Relaxed crystal structures

HfNbCr4 (F-43m), relaxed in r2SCAN:
{"group": "F-43m", "cell": {"a": 6.98}, "sites": [["Hf", "4a", 0, 0, 0], ["Nb", "4c", 0.25, 0.25, 0.25], ["Cr", "16e", 0.6248, 0.6248, 0.6248]]}

Cr3Si (Pm-3n), relaxed in r2SCAN:
{"group": "Pm-3n", "cell": {"a": 4.509}, "sites": [["Si", "2a", 0, 0, 0], ["Cr", "6c", 0.25, 0, 0.5]]}

Cr3Si (Pm-3n), no spin, relaxed in r2SCAN:
{"group": "Pm-3n", "cell": {"a": 4.48}, "sites": [["Si", "2a", 0, 0, 0], ["Cr", "6c", 0.25, 0, 0.5]]}

CrP (Pnma), relaxed in r2SCAN:
{"group": "Pnma", "cell": {"a": 5.367, "b": 3.481, "c": 5.963}, "sites": [["Cr", "4c", 0.0123, 0.25, 0.2078], ["P", "4c", 0.1995, 0.25, 0.5785]]}

Cr3Re2C3 (P-6m2), relaxed in r2SCAN:
{"group": "P-6m2", "cell": {"a": 2.759, "c": 12.251}, "sites": [["Cr", "1a", 0, 0, 0], ["Cr", "2g", 0, 0, 0.2084], ["C", "2h", "1/3", "2/3", 0.1065], ["Re", "2h", "1/3", "2/3", 0.3845], ["C", "1b", 0, 0, 0.5]]}

Cr2ReB (Cmcm), relaxed in r2SCAN:
{"group": "Cmcm", "cell": {"a": 2.908, "b": 8.463, "c": 6.875}, "sites": [["Cr", "8f", 0, 0.1439, 0.0507], ["Re", "4c", 0, 0.4371, 0.25], ["B", "4c", 0, 0.7315, 0.25]]}

Cr2ReOsB2 (Fmm2), relaxed in r2SCAN:
{"group": "Fmm2", "cell": {"a": 4.51, "b": 7.435, "c": 7.682}, "sites": [["Cr", "8c", 0, 0.167, 0], ["Re", "4a", 0, 0, 0.336], ["Os", "4a", 0, 0, 0.6663], ["B", "8b", 0.25, 0.25, 0.2515]]}

Cr6Re5C7 (P-6m2), relaxed in r2SCAN:
{"group": "P-6m2", "cell": {"a": 2.749, "c": 27.188}, "sites": [["C", "1c", "1/3", "2/3", 0], ["Cr", "2g", 0, 0, 0.0474], ["C", "2h", "1/3", "2/3", 0.0952], ["Cr", "2g", 0, 0, 0.1423], ["C", "2h", "1/3", "2/3", 0.1904], ["Cr", "2g", 0, 0, 0.2372], ["C", "2h", "1/3", "2/3", 0.2857], ["Re", "2g", 0, 0, 0.3365], ["Re", "2h", "1/3", "2/3", 0.4183], ["Re", "1b", 0, 0, 0.5]]}

W2Cr7Os3C8 (P-6m2), relaxed in r2SCAN:
{"group": "P-6m2", "cell": {"a": 2.75, "c": 29.714}, "sites": [["Cr", "1a", 0, 0, 0], ["C", "2h", "1/3", "2/3", 0.0435], ["Cr", "2g", 0, 0, 0.0868], ["C", "2h", "1/3", "2/3", 0.1303], ["Cr", "2g", 0, 0, 0.1735], ["C", "2h", "1/3", "2/3", 0.2173], ["Cr", "2g", 0, 0, 0.2604], ["C", "2h", "1/3", "2/3", 0.3033], ["W", "2g", 0, 0, 0.3518], ["Os", "2h", "1/3", "2/3", 0.4282], ["Os", "1b", 0, 0, 0.5]]}
